Relaxed point defects in CaSrTi2O6 (Pmc21)

Each is one defect in a periodic cell, named by the atoms that it adds and removes. Nearby atoms may have rearranged, and its site needn't be the most stable one. Unless it was free, the lattice is the bulk crystal's, which may come from another functional.

O in place of one Sr atom (Ca8O49Sr7Ti16, charge -3, atomic moments summing to 0.9 μB), loosely relaxed in r2SCAN:
80
Lattice="-7.7118 5.474 -5.4989 -7.7118 5.474 5.4989 7.7118 5.474 -5.4989" pbc="T T T"
O -0.018 9.934 -8.253
Ti -1.886 9.573 -8.137
O -2.137 11.107 -7.038
O -1.58 8.372 -6.716
O 1.687 8.366 -6.712
O -3.857 7.523 -6.044
O -0.013 6.524 -5.574
Sr -3.857 9.794 -5.567
O 3.855 7.065 -5.472
Ti 1.837 6.827 -5.438
Ti -5.875 12.315 -5.393
O -3.855 12.525 -5.405
Ti -5.621 6.828 -5.331
Ti -2.093 6.828 -5.33
Ca -7.722 9.518 -5.282
Ca 0.007 9.517 -5.282
Ca -7.76 15.064 -5.259
O -3.857 6.435 -4.454
O -5.871 5.144 -4.359
O -1.842 5.145 -4.359
O 2.069 5.311 -4.281
O 5.643 5.309 -4.283
O -5.685 10.775 -4.284
O -2.026 10.773 -4.286
O -6.136 8.078 -3.996
O -1.577 8.077 -3.995
O -9.328 13.508 -3.983
O -9.362 8.047 -3.939
O 1.649 8.048 -3.94
O -6.119 13.457 -3.936
Sr 3.854 6.832 -2.861
O -3.856 3.807 -2.821
O 3.856 3.85 -2.769
O 0.018 4.459 -2.753
O -3.856 9.441 -2.755
O -7.735 9.957 -2.814
O 0.023 9.957 -2.813
Sr -3.859 12.294 -2.751
Ti -5.788 4.207 -2.698
Ti -1.926 4.206 -2.697
O -11.567 9.317 -2.721
Ti -5.788 9.541 -2.691
Ti -1.926 9.542 -2.69
Ti 1.882 9.609 -2.65
Ti 1.884 4.1 -2.639
Ca -7.697 6.857 -2.554
Ca -0.018 6.858 -2.555
Ti -9.596 9.609 -2.65
Ca -7.737 12.363 -2.459
O -5.585 5.614 -1.536
O -2.125 5.615 -1.536
O 2.137 5.631 -1.537
O -13.27 11.099 -1.488
O -9.865 11.1 -1.488
O -5.643 11.076 -1.522
O -2.071 11.077 -1.524
O -1.688 2.895 -1.212
O 1.58 2.897 -1.218
O -9.359 8.376 -1.191
O -6.092 8.377 -1.215
O -1.62 8.378 -1.214
O 1.649 8.374 -1.192
O -7.696 6.442 -0.159
O -0.016 6.442 -0.159
O 0.011 1.05 -0.076
Sr -3.857 4.096 -0.102
Sr -3.858 9.605 -0.059
Ti -5.787 6.824 0.029
Ti -1.93 6.825 0.029
Sr -11.569 9.541 0.003
Ti -1.839 1.352 0.062
Ti -9.553 6.842 0.106
O -3.856 7.125 0.089
Ca -7.665 9.59 0.24
O -5.601 5.322 1.212
O -2.111 5.321 1.211
O -6.095 8.035 1.515
O -9.305 7.983 1.563
Sr -3.856 6.81 2.614
Ca -7.689 6.89 3.04

O in place of one Ca atom (Ca7O49Sr8Ti16, charge +2), loosely relaxed in r2SCAN:
80
Lattice="-7.7118 5.474 -5.4989 -7.7118 5.474 5.4989 7.7118 5.474 -5.4989" pbc="T T T"
Ti -1.887 9.623 -8.156
O -0.015 9.719 -8.182
O -1.813 8.036 -7.053
O 1.756 8.338 -6.747
O -2.173 10.777 -6.72
O -3.873 6.935 -5.553
O -3.872 12.612 -5.586
O -0.013 6.649 -5.534
Ti 1.918 6.838 -5.453
O 3.852 6.971 -5.539
Sr -3.907 9.504 -5.456
Ti -5.836 6.849 -5.373
Ti -1.905 6.835 -5.447
Ca -7.66 9.528 -5.43
Ca 0.032 9.517 -5.41
Ti -5.861 12.304 -5.412
Ti -2.081 12.288 -5.355
Ca -7.665 15.151 -5.289
O 1.997 5.348 -4.266
O -1.796 8.357 -4.31
O -5.717 5.356 -4.235
O -5.578 10.893 -4.241
O 5.651 5.549 -4.051
O -5.853 8.185 -4.082
O -2.044 5.611 -4.019
O 1.753 8.082 -4.006
O -1.98 11.116 -4.007
O -6.045 13.58 -4.037
O -0.016 9.809 -2.878
O -7.707 9.892 -2.933
O -3.867 3.889 -2.831
O 3.813 3.889 -2.837
O -0.025 4.393 -2.781
Ti -9.589 9.706 -2.845
Ti -1.914 4.109 -2.668
Ti 1.898 4.105 -2.693
Ti -5.813 4.187 -2.66
Ca 0.072 6.807 -2.656
Sr 3.853 6.798 -2.748
Sr -3.838 6.867 -2.724
O -11.559 9.345 -2.67
O -3.83 9.451 -2.734
Ti -1.883 9.549 -2.663
Ti -5.827 9.572 -2.678
Ti 1.881 9.558 -2.653
Sr -11.612 12.335 -2.692
Sr -3.887 12.308 -2.664
Ca -7.663 12.378 -2.644
O -8.022 7.197 -1.795
O -1.757 2.583 -1.572
O -9.224 7.898 -1.638
O -1.712 8.024 -1.552
O 2.049 5.582 -1.51
O -5.754 11.103 -1.519
O -5.537 5.563 -1.449
O 1.724 2.838 -1.288
O -2.12 5.33 -1.262
O 1.597 8.32 -1.266
O -1.973 10.797 -1.272
O -5.871 8.44 -1.196
O -9.67 10.703 -1.245
O -7.78 6.677 -0.497
O -0.003 1.16 -0.106
Sr -3.896 4.09 0.031
O -0.02 6.438 -0.02
Ti -5.689 6.872 0.032
Ti -1.847 6.887 0.032
O -3.854 7.09 0.039
Sr -3.816 9.632 0.043
Ti -1.872 1.376 0.108
Sr -11.59 9.651 0.061
Ca -7.642 9.661 0.17
O -1.829 2.931 1.146
O -9.411 8.352 1.118
O -5.793 5.391 1.206
O -1.669 8.325 1.19
O -2.151 5.635 1.503
O -6.146 8.056 1.46
Ca -7.666 6.799 2.939
O -5.722 5.562 4.003

O in place of one Ca atom (Ca7O49Sr8Ti16, charge -2), loosely relaxed in r2SCAN:
80
Lattice="-7.7118 5.474 -5.4989 -7.7118 5.474 5.4989 7.7118 5.474 -5.4989" pbc="T T T"
O -0.01 9.808 -8.319
O -3.869 9.296 -8.216
Ti -1.882 9.629 -8.17
Ti 1.844 9.636 -8.177
O -2.174 11.014 -6.937
O -1.645 8.334 -6.729
O 1.642 8.371 -6.698
O 0.003 6.456 -5.594
O -3.838 7.014 -5.553
Ti -5.932 6.772 -5.455
Ti -1.935 6.811 -5.463
O 3.823 7.059 -5.497
Sr -3.881 9.54 -5.538
Ti -1.887 12.282 -5.498
O -3.862 12.59 -5.49
Ti 1.887 6.836 -5.416
Ca -7.808 9.62 -5.359
Ti -5.807 12.274 -5.421
Ca -0.031 9.53 -5.29
Ca -7.72 14.934 -5.27
O -5.617 5.306 -4.276
O -2.093 5.316 -4.266
O 2.095 5.322 -4.261
O -5.6 10.824 -4.255
O 5.588 5.343 -4.23
O -2.158 10.821 -4.245
O -6.992 7.698 -4.136
O -9.535 8.148 -4.105
O -1.676 8.045 -3.998
O 1.628 8.051 -3.965
O -9.392 13.55 -3.991
O -6.037 13.53 -3.964
O -5.613 8.129 -3.927
O -0.024 9.937 -2.885
O -7.702 9.962 -2.876
O 0.003 4.469 -2.831
Sr -3.814 6.777 -2.782
Sr 3.877 6.824 -2.8
Sr -3.86 12.323 -2.822
O -3.845 3.863 -2.717
Ti -1.91 4.085 -2.702
Ti 1.892 4.087 -2.688
O -11.587 9.327 -2.719
O -3.868 9.302 -2.688
Ti -9.565 9.529 -2.687
Ti -1.934 9.609 -2.685
Ti 1.883 9.601 -2.685
Ti -5.842 9.633 -2.572
Ca -0.013 6.867 -2.522
Ca -7.735 12.371 -2.532
O -5.567 5.588 -1.469
O -2.06 5.568 -1.487
O 2.102 5.607 -1.511
O -2.223 11.037 -1.513
O -9.771 11.063 -1.547
O -5.617 11.134 -1.538
O -1.628 2.827 -1.28
O -1.634 8.337 -1.251
O 1.614 2.89 -1.183
O -9.43 8.371 -1.208
O 1.628 8.372 -1.232
O -6.038 8.453 -1.121
O -0.088 0.762 -0.363
O 0.004 6.515 -0.07
Sr -11.577 9.601 -0.078
Sr -3.844 4.084 -0.028
Ti -5.877 6.803 0.001
O -3.849 7.098 -0.006
Sr -3.854 9.582 -0.028
Ti -1.86 1.322 0.065
O -7.723 6.453 0.067
Ti -1.93 6.827 0.074
Ca -7.746 9.549 0.241
O -5.588 5.339 1.233
O -2.107 5.365 1.242
O -9.37 8.073 1.5
O -6.058 8.048 1.556
Sr -3.858 6.794 2.689
Ca -7.732 6.837 2.853
O -5.624 5.611 3.965

O in place of one Ca atom (Ca7O49Sr8Ti16, charge +1, atomic moments summing to 0.9 μB), loosely relaxed in r2SCAN:
80
Lattice="-7.7118 5.474 -5.4989 -7.7118 5.474 5.4989 7.7118 5.474 -5.4989" pbc="T T T"
Ti -1.875 9.619 -8.155
O -0.015 9.729 -8.178
O -1.827 8.027 -7.066
O 1.771 8.354 -6.731
O -2.185 10.781 -6.714
O -3.873 6.931 -5.554
O -3.879 12.628 -5.587
O -0.012 6.671 -5.541
O 3.855 6.973 -5.536
Ti -5.835 6.848 -5.363
Ti -1.908 6.837 -5.437
Ti 1.919 6.84 -5.448
Ca -7.643 9.506 -5.426
Sr -3.911 9.487 -5.448
Ca 0.049 9.46 -5.379
Ti -5.873 12.307 -5.401
Ti -2.105 12.279 -5.344
Ca -7.663 15.18 -5.277
O 1.995 5.34 -4.276
O -1.807 8.362 -4.32
O -5.571 10.881 -4.253
O -5.717 5.34 -4.249
O -5.852 8.175 -4.072
O -2.033 5.615 -4.013
O 5.652 5.56 -4.047
O 1.756 8.066 -3.992
O -1.998 11.127 -3.992
O -6.061 13.559 -4.021
O -7.709 9.904 -2.96
O -3.869 3.872 -2.851
Ti -9.6 9.731 -2.859
O -0.016 9.802 -2.899
O 3.815 3.888 -2.845
O -0.026 4.402 -2.768
Sr 3.831 6.791 -2.77
Ti -1.919 4.112 -2.662
Ti 1.896 4.107 -2.686
Ti -5.815 4.193 -2.654
Ca 0.074 6.799 -2.662
Sr -3.838 6.868 -2.744
O -11.549 9.323 -2.676
O -3.833 9.442 -2.721
Ti -5.829 9.584 -2.679
Ti -1.888 9.555 -2.652
Sr -11.625 12.344 -2.673
Ti 1.88 9.564 -2.644
Sr -3.891 12.309 -2.647
Ca -7.661 12.381 -2.6
O -7.992 7.202 -1.774
O -9.18 7.853 -1.675
O -1.764 2.571 -1.592
O -1.709 8.008 -1.567
O -5.52 5.582 -1.461
O 2.053 5.593 -1.522
O -5.754 11.11 -1.528
O 1.736 2.842 -1.284
O -2.14 5.321 -1.256
O 1.588 8.327 -1.252
O -1.963 10.781 -1.255
O -5.911 8.444 -1.19
O -9.648 10.678 -1.241
O -7.787 6.637 -0.524
O 0 1.173 -0.108
Sr -3.903 4.084 0.031
O -0.028 6.42 -0.034
Ti -5.668 6.874 0.038
Ti -1.844 6.897 0.027
O -3.854 7.118 0.044
Sr -3.819 9.648 0.043
Sr -11.584 9.669 0.047
Ti -1.866 1.38 0.112
Ca -7.642 9.715 0.195
O -1.828 2.951 1.127
O -9.387 8.356 1.072
O -5.785 5.376 1.189
O -1.654 8.337 1.173
O -2.168 5.66 1.511
O -6.164 8.04 1.464
Ca -7.663 6.786 2.962
O -5.725 5.571 3.988

O in place of one Ca atom (Ca7O49Sr8Ti16, charge -1, atomic moments summing to 0.9 μB), loosely relaxed in r2SCAN:
80
Lattice="-7.7118 5.474 -5.4989 -7.7118 5.474 5.4989 7.7118 5.474 -5.4989" pbc="T T T"
O -0.001 9.773 -8.332
O -3.881 9.328 -8.206
Ti -1.859 9.628 -8.184
O -2.139 11.001 -6.923
O -1.668 8.326 -6.75
O 1.665 8.425 -6.664
O -6.116 8.392 -6.58
O 0.003 6.477 -5.623
Ti -5.913 6.693 -5.542
Ti -1.925 6.823 -5.465
O -3.865 7.036 -5.503
Sr -3.853 9.562 -5.537
O -3.868 12.549 -5.491
Ti 1.896 6.839 -5.397
O 3.82 7.076 -5.445
Ca -7.81 9.683 -5.372
Ti -5.795 12.289 -5.426
Ca -0.033 9.557 -5.291
Ca -7.723 14.946 -5.286
O -5.633 5.257 -4.34
O -2.08 5.345 -4.253
O 2.063 5.314 -4.279
O -5.643 10.743 -4.293
O 5.614 5.367 -4.23
O -9.441 8.18 -4.157
O -2.12 10.842 -4.223
O -1.664 8.065 -4.015
O -9.42 13.576 -4.012
O -5.874 8.025 -3.853
O 1.604 8.041 -3.928
O -6.018 13.473 -3.931
O -7.014 7.299 -3.756
O -7.691 9.931 -2.874
Sr -3.82 12.364 -2.853
O -0.002 4.454 -2.817
Sr -3.791 6.777 -2.804
Sr 3.906 6.806 -2.796
O -3.908 9.281 -2.768
O -0.024 9.928 -2.833
O -3.861 3.904 -2.734
Ti -1.9 4.091 -2.72
Ti 1.892 4.08 -2.662
Ti -5.847 4.155 -2.658
Ti -9.55 9.545 -2.703
Ti -1.93 9.615 -2.701
Ti 1.897 9.567 -2.731
Ti -5.81 9.703 -2.558
Ca -0.008 6.86 -2.525
Ca -7.737 12.393 -2.543
O -5.598 11.203 -1.558
O -5.59 5.636 -1.504
O -2.061 5.558 -1.474
O 2.068 5.636 -1.537
O -9.787 11.044 -1.53
O -2.265 11.009 -1.495
O -1.679 2.804 -1.323
O -1.674 8.323 -1.269
O -9.447 8.353 -1.238
O 1.655 8.4 -1.199
O -6.01 8.509 -1.08
O -0.079 0.806 -0.406
O -0.005 6.546 -0.072
Sr -11.547 9.578 -0.083
Ti -1.857 1.331 0.039
Sr -3.831 4.104 -0.038
Ti -9.569 6.826 -0.031
Ti -5.852 6.834 -0.013
O -3.865 7.082 0
Sr -3.833 9.578 0.005
O -7.716 6.497 0.093
Ti -1.921 6.845 0.058
Ca -7.738 9.568 0.241
O -5.618 5.315 1.216
O -2.091 5.387 1.255
O -9.396 8.108 1.466
O -6.038 8.032 1.605
O -3.872 3.837 2.74
Sr -3.83 6.812 2.653
Ca -7.761 6.832 2.774
O -5.575 5.639 3.943

O in place of one Ti atom (Ca8O49Sr8Ti15, charge -2), loosely relaxed in r2SCAN:
80
Lattice="-7.7118 5.474 -5.4989 -7.7118 5.474 5.4989 7.7118 5.474 -5.4989" pbc="T T T"
O -0.009 9.986 -8.426
O -3.842 9.279 -8.174
Ti -1.893 9.587 -8.177
Ti 1.852 9.592 -8.135
O -2.109 11.082 -7.019
O -1.468 8.39 -6.77
O 1.622 8.406 -6.759
O -3.555 7.048 -5.77
O 0.083 6.381 -5.724
Sr -3.921 9.428 -5.569
Ti -1.823 6.825 -5.47
Ti 5.825 6.768 -5.456
O 3.79 7.153 -5.547
Ti -5.783 12.292 -5.481
O -3.849 12.669 -5.502
Ti 1.912 6.797 -5.404
Ti -1.926 12.295 -5.405
Ca -7.738 9.463 -5.293
Ca 0.002 9.563 -5.263
Ca -7.679 15.068 -5.333
O -5.532 6.986 -4.588
O -2.07 5.283 -4.329
O 2.16 5.309 -4.321
O -5.685 5.549 -4.266
O -5.575 10.819 -4.303
O -2.199 10.772 -4.305
O 5.495 5.323 -4.241
O -9.402 8.035 -4.001
O -1.572 8.027 -3.995
O 1.574 8.013 -4.006
O -9.377 13.524 -3.998
O -6.027 13.651 -4.033
O -6.421 7.932 -3.862
O 0.01 4.515 -2.941
O -3.925 9.159 -2.869
O -7.663 9.871 -2.922
O -0.063 9.978 -2.854
O -3.877 3.952 -2.76
Sr -3.776 6.738 -2.818
Sr 3.88 6.837 -2.85
Sr -3.846 12.385 -2.826
Ti -1.837 4.108 -2.729
Ti 1.905 4.105 -2.662
Ti -9.597 9.555 -2.709
Ti -1.911 9.598 -2.71
Ti -5.787 9.613 -2.634
Ca -7.703 12.294 -2.589
Ca -7.838 6.808 -2.467
Ca 0.015 6.88 -2.513
O -5.66 5.665 -1.557
O 2.123 5.712 -1.572
O -9.671 11.049 -1.625
O -5.54 11.094 -1.596
O -2.02 5.596 -1.542
O -2.316 10.984 -1.541
O -1.673 2.877 -1.276
O -1.664 8.332 -1.257
O 1.609 8.367 -1.251
O 1.552 3.1 -1.239
O -9.348 8.341 -1.245
O -6.056 8.416 -1.16
O -0.201 0.865 -0.19
Sr -3.818 4.119 -0.076
O -7.731 6.48 -0.085
O 0.021 6.488 -0.056
Sr -3.846 9.52 -0.062
Sr -11.668 9.767 -0.117
O -3.852 7.023 -0.025
Ti -5.832 6.808 0.07
Ti -1.865 6.808 0.063
Ca -7.729 9.533 0.202
O -5.649 5.257 1.131
O -2.073 5.308 1.191
O -9.344 8.022 1.533
O -6.01 8.013 1.553
O -3.846 3.838 2.733
Sr -3.84 6.792 2.735
Ti -5.833 4.142 2.802
Ca -7.485 6.889 3.166
O -5.62 5.564 3.824

O in place of one Ti atom (Ca8O49Sr8Ti15, charge -4), loosely relaxed in r2SCAN:
80
Lattice="-7.7118 5.474 -5.4989 -7.7118 5.474 5.4989 7.7118 5.474 -5.4989" pbc="T T T"
O -0.036 9.948 -8.367
Ti 1.89 9.586 -8.305
O -3.849 9.294 -8.209
Ti -1.917 9.643 -8.182
O -2.152 11.132 -7.067
O -1.586 8.421 -6.729
O 1.632 8.436 -6.721
O 0.042 6.442 -5.662
Sr -3.978 9.442 -5.585
Ti 1.907 6.843 -5.503
Ti -1.888 6.874 -5.459
O -3.666 7.076 -5.477
O 3.842 7.182 -5.495
O -3.843 12.702 -5.503
Ti -5.821 12.316 -5.45
Ca -7.64 9.472 -5.273
Ca 0.048 9.567 -5.292
O -2.031 5.294 -4.328
O 5.509 5.329 -4.273
O 2.144 5.36 -4.319
O -5.546 10.807 -4.347
O -2.165 10.797 -4.35
O -9.303 8.075 -3.967
O -1.55 8.065 -3.976
O 1.604 8.07 -4.001
O -9.361 13.522 -4.012
O -5.725 5.783 -3.888
O -6.148 8.254 -3.89
O -6.089 13.32 -3.857
O -0.002 4.556 -2.909
Sr -3.82 6.869 -2.891
Sr 3.84 6.861 -2.89
O -0.028 10.019 -2.852
O -7.721 10.088 -2.856
Sr -3.85 12.337 -2.867
O -3.869 3.891 -2.83
O -3.841 9.313 -2.776
Ti -5.831 9.588 -2.752
Ti -1.846 4.136 -2.743
Ti 1.899 4.14 -2.701
Ca -7.598 6.845 -2.745
Ti -9.569 9.618 -2.72
Ti -1.901 9.642 -2.744
Ca 0.047 6.908 -2.557
Ca -7.73 12.398 -2.504
O -2.132 5.623 -1.578
O 2.139 5.705 -1.584
O -9.8 11.142 -1.611
O -5.537 11.171 -1.55
O -5.562 5.639 -1.465
O -2.193 11.055 -1.535
O -1.641 2.919 -1.257
O 1.575 3.088 -1.285
O -1.676 8.346 -1.286
O -9.334 8.435 -1.231
O -6.063 8.434 -1.192
O 1.588 8.374 -1.236
O -7.732 6.477 -0.188
Sr -11.497 9.764 -0.215
O -0.142 0.927 -0.081
Sr -3.891 4.148 -0.137
O -0.005 6.445 -0.142
Sr -3.905 9.603 -0.117
Ti -1.85 1.374 0.042
Ti -5.847 6.812 0.002
Ti -1.903 6.812 0.038
Ti -9.618 6.855 0.032
O -3.846 7.12 0.005
Ca -0.223 9.583 0.116
Ca -7.676 9.573 0.204
O -13.577 10.084 0.815
O -5.639 5.329 1.164
O -2.129 5.319 1.162
O -9.311 8.032 1.516
O -6.072 8.063 1.532
O -3.83 3.835 2.716
Sr -3.882 6.839 2.664
Ti -5.824 4.159 2.822
Ca -7.448 6.887 3.208
O -5.557 5.6 3.812

O in place of one Ti atom (Ca8O49Sr8Ti15, charge -1, atomic moments summing to 0.9 μB), loosely relaxed in r2SCAN:
80
Lattice="-7.7118 5.474 -5.4989 -7.7118 5.474 5.4989 7.7118 5.474 -5.4989" pbc="T T T"
O 0.013 10.035 -8.494
O -3.837 9.308 -8.167
Ti -1.883 9.608 -8.193
Ti 1.837 9.564 -8.107
O -2.072 11.09 -7.017
O -1.488 8.387 -6.783
O 1.601 8.411 -6.742
O 0.079 6.388 -5.715
O -3.609 7.112 -5.592
Sr -3.894 9.51 -5.565
O 3.8 7.157 -5.521
Ti -5.792 12.305 -5.469
O -3.856 12.614 -5.48
Ti -1.842 6.85 -5.447
Ti 1.895 6.813 -5.37
Ti 5.814 6.783 -5.445
Ti -1.908 12.301 -5.398
Ca -7.732 9.533 -5.307
Ca -7.726 14.97 -5.346
Ca -0.012 9.573 -5.226
O -5.908 6.752 -4.89
O -2.058 5.302 -4.314
O 2.142 5.311 -4.325
O -5.538 5.545 -4.335
O -5.625 10.769 -4.318
O -2.145 10.784 -4.292
O 5.478 5.34 -4.235
O -9.326 8.028 -4.008
O -1.539 8.048 -3.989
O 1.577 8.016 -3.993
O -9.374 13.541 -4.007
O -6.064 13.584 -3.997
O -6.188 7.712 -3.934
O -0.004 4.508 -2.908
O -3.903 9.203 -2.867
O -7.648 9.83 -2.912
O -3.921 3.958 -2.807
Sr -3.797 6.774 -2.841
Sr 3.872 6.832 -2.83
O -0.044 9.976 -2.808
Sr -3.819 12.405 -2.825
Ti -1.844 4.129 -2.724
Ti -9.596 9.569 -2.715
Ti -1.91 9.61 -2.699
Sr -11.553 12.313 -2.731
Ti 1.905 4.109 -2.649
Ti -5.764 9.685 -2.628
Ca -7.735 12.301 -2.574
Ca 0.015 6.881 -2.521
Ca -7.815 6.861 -2.431
O -5.666 5.655 -1.564
O 2.106 5.698 -1.564
O -9.721 11.058 -1.603
O -5.53 11.118 -1.602
O -2.065 5.599 -1.533
O -2.31 10.999 -1.533
O -1.684 2.878 -1.276
O -1.682 8.332 -1.256
O 1.565 3.069 -1.248
O -9.369 8.354 -1.237
O -6.045 8.398 -1.224
O 1.647 8.365 -1.232
O -0.199 0.796 -0.219
Sr -3.824 4.134 -0.067
O -7.724 6.508 -0.076
O 0.008 6.503 -0.088
Sr -11.577 9.689 -0.129
O -3.856 7.026 0.003
Sr -3.849 9.524 -0.037
Ti -5.818 6.815 0.069
Ti -1.888 6.814 0.059
Ca -7.715 9.54 0.213
O -5.659 5.275 1.144
O -2.043 5.31 1.198
O -9.358 8.044 1.528
O -6.018 8.033 1.534
O -3.823 3.832 2.697
Ti -5.825 4.152 2.815
Ca -7.513 6.883 3.138
O -5.571 5.551 3.842

O in place of one Ti atom (Ca8O49Sr8Ti15, charge -3, atomic moments summing to 0.9 μB), loosely relaxed in r2SCAN:
80
Lattice="-7.7118 5.474 -5.4989 -7.7118 5.474 5.4989 7.7118 5.474 -5.4989" pbc="T T T"
O -0.009 9.977 -8.393
O -3.851 9.304 -8.209
Ti 1.862 9.522 -8.157
Ti -1.908 9.638 -8.193
O -2.137 11.117 -7.06
O -1.57 8.405 -6.75
O 1.608 8.425 -6.723
O 0.044 6.44 -5.657
Sr -3.976 9.459 -5.563
Ti 1.912 6.787 -5.459
Ti -1.893 6.866 -5.468
O -3.67 7.08 -5.499
O 3.824 7.171 -5.502
Ti -5.804 12.332 -5.463
O -3.851 12.666 -5.516
Ca -7.869 15.036 -5.362
Ca -7.643 9.47 -5.277
Ca 0.015 9.562 -5.258
O -5.813 4.839 -4.684
O -2.052 5.302 -4.314
O 2.144 5.315 -4.338
O 5.517 5.332 -4.268
O -2.151 10.789 -4.342
O -5.563 10.852 -4.322
O -5.784 5.991 -3.976
O 1.597 8.034 -3.997
O -9.321 8.088 -3.986
O -1.567 8.067 -3.98
O -9.361 13.537 -4.016
O -6.148 8.276 -3.908
O -6.104 13.434 -3.904
O -0.008 4.537 -2.918
Sr -3.791 6.877 -2.876
Sr 3.86 6.852 -2.882
O -0.029 10.003 -2.85
Sr -3.834 12.328 -2.865
O -3.906 3.89 -2.825
O -3.846 9.323 -2.773
O -7.723 10.056 -2.841
Ti -1.853 4.136 -2.746
Ti 1.898 4.137 -2.682
Ca -7.644 6.889 -2.69
Ti -9.561 9.611 -2.73
Ti -5.809 9.589 -2.745
Ti -1.888 9.636 -2.738
Ca 0.028 6.901 -2.556
Ca -7.726 12.354 -2.518
O -5.578 5.615 -1.558
O -2.122 5.607 -1.562
O 2.116 5.706 -1.587
O -9.803 11.114 -1.588
O -5.558 11.178 -1.564
O -2.182 11.058 -1.537
O -1.651 2.906 -1.27
O 1.583 3.068 -1.294
O -1.672 8.345 -1.277
O -9.338 8.401 -1.25
O -6.059 8.417 -1.191
O 1.597 8.394 -1.218
O -7.724 6.468 -0.192
Sr -11.482 9.699 -0.197
O -0.143 0.936 -0.089
Sr -3.846 4.139 -0.102
O -0.006 6.455 -0.132
Sr -3.868 9.585 -0.126
Ti -1.853 1.358 0.031
Ti -9.595 6.838 0.033
Ti -5.834 6.838 0.032
Ti -1.886 6.814 0.04
O -3.862 7.094 -0.004
Ca -7.693 9.574 0.19
O -5.649 5.298 1.121
O -2.119 5.336 1.186
O -9.327 8.038 1.5
O -6.071 8.028 1.52
O -3.841 3.835 2.708
Sr -3.868 6.849 2.702
Ti -5.806 4.141 2.801
Ca -7.473 6.877 3.199
O -5.573 5.59 3.792

Sr in place of one O atom (Ca8O47Sr9Ti16, charge +4), relaxed in r2SCAN:
80
Lattice="-7.7118 5.474 -5.4989 -7.7118 5.474 5.4989 7.7118 5.474 -5.4989" pbc="T T T"
O -3.829 9.375 -8.251
O 0.001 9.906 -8.264
Ti -1.876 9.571 -8.158
Ti 1.873 9.571 -8.158
O -1.922 11.129 -6.878
O -1.723 8.267 -6.801
O 1.725 8.265 -6.803
O 0.001 6.531 -5.571
O -4.023 12.762 -5.612
Ti -1.953 6.703 -5.455
Ti 1.951 6.702 -5.455
O -3.866 6.986 -5.527
O 3.867 6.986 -5.527
Sr -3.876 9.517 -5.512
Ti -2.308 12.472 -5.545
O -7.711 6.658 -5.415
Ti -5.8 6.84 -5.42
Ca 0 8.793 -5.372
Ti -5.928 12.335 -5.422
Ca -7.713 9.516 -5.312
Ca -7.713 15.115 -5.324
O -2.084 5.263 -4.289
O 2.087 5.265 -4.287
O -2.248 10.91 -4.287
O -5.678 5.436 -4.165
O 5.681 5.435 -4.167
O -5.573 10.91 -4.235
O -1.745 8.026 -4.026
O 1.747 8.029 -4.028
O -9.478 8.156 -4.028
O -5.945 8.157 -4.029
O -9.303 13.616 -4.046
O -6.121 13.618 -4.048
O 0.001 9.974 -3.178
Ca -7.713 6.848 -2.868
O -7.712 9.907 -2.897
O -3.88 3.9 -2.753
O 0.001 4.4 -2.811
Sr -3.832 6.832 -2.842
Sr 3.831 6.832 -2.842
Ti -1.909 4.158 -2.662
Ti 1.905 4.158 -2.662
O -11.594 9.361 -2.672
O -3.828 9.359 -2.673
Ti -9.615 9.596 -2.714
Ti -5.813 9.595 -2.714
Ti -1.887 9.594 -2.734
Ti 1.885 9.594 -2.734
Sr -11.58 12.305 -2.724
Sr -3.845 12.303 -2.725
Ca -0.001 6.847 -2.559
Ca -7.712 12.283 -2.593
O -2.094 5.608 -1.531
O 2.095 5.606 -1.528
O -9.778 11.036 -1.499
O -5.643 11.031 -1.496
O -1.926 11.067 -1.476
O -5.789 5.652 -1.376
O -1.705 2.873 -1.251
O 1.707 2.87 -1.254
O -9.299 8.301 -1.255
O -6.128 8.296 -1.258
O -1.512 8.369 -1.312
O 1.513 8.368 -1.314
O 0 6.383 -0.105
O -3.689 7.291 -0.113
Sr -11.717 9.722 -0.056
Sr -3.708 9.723 -0.056
Sr -3.839 4.043 -0.014
Ti -5.403 6.998 -0.046
Ti -1.914 1.367 0.079
Ti -1.785 6.861 0.077
Ca -7.714 9.572 0.21
Sr -7.712 6.013 0.566
O -5.463 5.437 1.213
O -2.14 5.434 1.261
O -9.227 7.946 1.415
O -6.194 7.948 1.414
Ca -7.713 7.069 3.261
O -5.784 5.591 4.024
